Relaxed structures from a DFT study of the reaction HCl* → Cl* + H* on Al-terminated θ-CuAl2(001) precovered with 5.5 Cl per nm²

They can include metastable forms and reference structures, such as a clean host or a free molecule. Learned potentials proposed many of the starting structures, and made any amorphous part.

A slab (Al64Cl8Cu24), relaxed in rev-vdW-DF2 with the first 48 atoms held:
96
Lattice="12.0884 0 0 0 12.0884 0 0 0 22.5" pbc="T T F"
Al 3.979 0.957 6
Al 10.023 0.957 6
Al 0.957 2.065 6
Al 7.001 2.065 6
Al 5.088 3.979 6
Al 11.132 3.979 6
Al 2.065 5.088 6
Al 8.11 5.088 6
Al 3.979 7.001 6
Al 10.023 7.001 6
Al 0.957 8.11 6
Al 7.001 8.11 6
Al 5.088 10.023 6
Al 11.132 10.023 6
Al 2.065 11.132 6
Al 8.11 11.132 6
Cu 0 0 7.218
Cu 6.044 0 7.218
Cu 3.022 3.022 7.218
Cu 9.066 3.022 7.218
Cu 0 6.044 7.218
Cu 6.044 6.044 7.218
Cu 3.022 9.066 7.218
Cu 9.066 9.066 7.218
Al 2.065 0.957 8.435
Al 8.11 0.957 8.435
Al 5.088 2.065 8.435
Al 11.132 2.065 8.435
Al 0.957 3.979 8.435
Al 7.001 3.979 8.435
Al 3.979 5.088 8.435
Al 10.023 5.088 8.435
Al 2.065 7.001 8.435
Al 8.11 7.001 8.435
Al 5.088 8.11 8.435
Al 11.132 8.11 8.435
Al 0.957 10.023 8.435
Al 7.001 10.023 8.435
Al 3.979 11.132 8.435
Al 10.023 11.132 8.435
Cu 0 0 9.653
Cu 6.044 0 9.653
Cu 3.022 3.022 9.653
Cu 9.066 3.022 9.653
Cu 0 6.044 9.653
Cu 6.044 6.044 9.653
Cu 3.022 9.066 9.653
Cu 9.066 9.066 9.653
Al 6.952 2.107 10.687
Al 2.084 5.102 10.732
Al 6.936 8.171 10.682
Al 2.101 11.158 10.737
Al 9.949 0.909 10.809
Al 11.208 3.939 10.752
Al 5.055 3.976 10.814
Al 8.119 5.12 10.842
Al 11.162 10.003 10.832
Al 4.001 0.966 10.86
Al 1 2.056 10.875
Al 3.981 6.958 10.916
Al 10.01 7.035 10.87
Al 0.996 8.094 10.86
Al 5.028 10.037 10.895
Al 8.09 11.157 10.893
Cu 9.07 3.034 12.115
Cu 6.034 6.001 12.078
Cu 12.077 6.086 12.141
Cu 9.085 9.118 12.101
Cu 12.016 0.026 12.174
Cu 3.073 2.99 12.159
Cu 3.091 8.951 12.165
Cu 5.954 12.021 12.183
Al 11.21 2.194 12.946
Al 9.986 5.137 12.94
Al 2.219 0.727 13.022
Al 6.802 3.806 12.976
Al 6.879 9.845 13.028
Al 7.77 1.223 13.136
Al 7.83 7.266 13.116
Al 1.091 10.078 13.053
Al 11.223 8.238 13.176
Al 1.414 4.423 13.271
Al 3.993 5.176 13.265
Al 5.052 7.934 13.444
Al 10.212 10.915 13.421
Al 4.947 1.898 13.501
Al 1.897 7.13 13.453
Al 4.012 10.906 13.49
Cl 0.185 3.168 14.835
Cl 8.941 6.095 14.827
Cl 8.86 0.226 14.877
Cl 4.733 6.521 15.266
Cl 10.554 9.516 15.255
Cl 1.338 7.491 15.535
Cl 4.452 10.211 15.52
Cl 4.528 1.86 15.628
